Relaxed surfaces of KMn2N2 (I4/mmm)

Miller indices refer to the conventional cell with roughly a = 3.4 Å, c = 11.8 Å. A slab's termination, or an adsorbate's site, needn't be the most stable one. Unless it was free, the lattice is the bulk crystal's, which may come from another functional.

A (001) slab (4 K, 8 Mn and 8 N atoms), relaxed in RPBE:
20
Lattice="5.0266 0 0 0 5.0266 0 0 0 27.5587" pbc="T T F"
K 0 0 7.853
N 2.513 0 9.99
N 0 2.513 9.99
Mn 1.26 1.26 10.778
Mn 3.767 1.26 10.778
Mn 1.26 3.767 10.778
Mn 3.767 3.767 10.778
N 0 0 11.662
N 2.513 2.513 11.676
K 2.513 0 13.779
K 0 2.513 13.779
N 0 0 15.883
N 2.513 2.513 15.896
Mn 1.254 1.254 16.781
Mn 3.773 1.254 16.781
Mn 1.254 3.773 16.781
Mn 3.773 3.773 16.781
N 2.513 0 17.569
N 0 2.513 17.569
K 2.513 2.513 19.706

A (001) slab with H added as an adsorbate (1 H, 4 K, 8 Mn and 8 N atoms), relaxed in RPBE with the first 13 atoms held:
21
Lattice="5.0266 0 0 0 5.0266 0 0 0 27.5587" pbc="T T F"
K 0 0 6.603
N 2.513 0 8.74
N 0 2.513 8.74
Mn 1.26 1.26 9.528
Mn 3.767 1.26 9.528
Mn 1.26 3.767 9.528
Mn 3.767 3.767 9.528
N 0 0 10.412
N 2.513 2.513 10.426
K 2.513 0 12.529
K 0 2.513 12.529
N 0 0 14.633
N 2.513 2.513 14.646
Mn 1.262 1.246 15.516
Mn 3.765 1.246 15.516
Mn 1.262 3.781 15.516
Mn 3.765 3.781 15.516
N 2.513 0 16.412
N 0 2.513 16.528
H 0 2.513 17.569
K 2.513 2.513 18.565

A (001) slab with N added as an adsorbate (4 K, 8 Mn and 9 N atoms), relaxed in RPBE with the first 13 atoms held:
21
Lattice="5.0266 0 0 0 5.0266 0 0 0 27.5587" pbc="T T F"
K 0 0 6.603
N 2.513 0 8.74
N 0 2.513 8.74
Mn 1.26 1.26 9.528
Mn 3.767 1.26 9.528
Mn 1.26 3.767 9.528
Mn 3.767 3.767 9.528
N 0 0 10.412
N 2.513 2.513 10.426
K 2.513 0 12.529
K 0 2.513 12.529
N 0 0 14.633
N 2.513 2.513 14.646
Mn 1.194 1.275 15.447
Mn 1.194 3.752 15.447
Mn 3.752 1.273 15.705
Mn 3.752 3.754 15.705
N 2.338 0 16.379
N 0.106 2.513 16.407
N 3.36 0 17.26
K 2.266 2.513 18.476
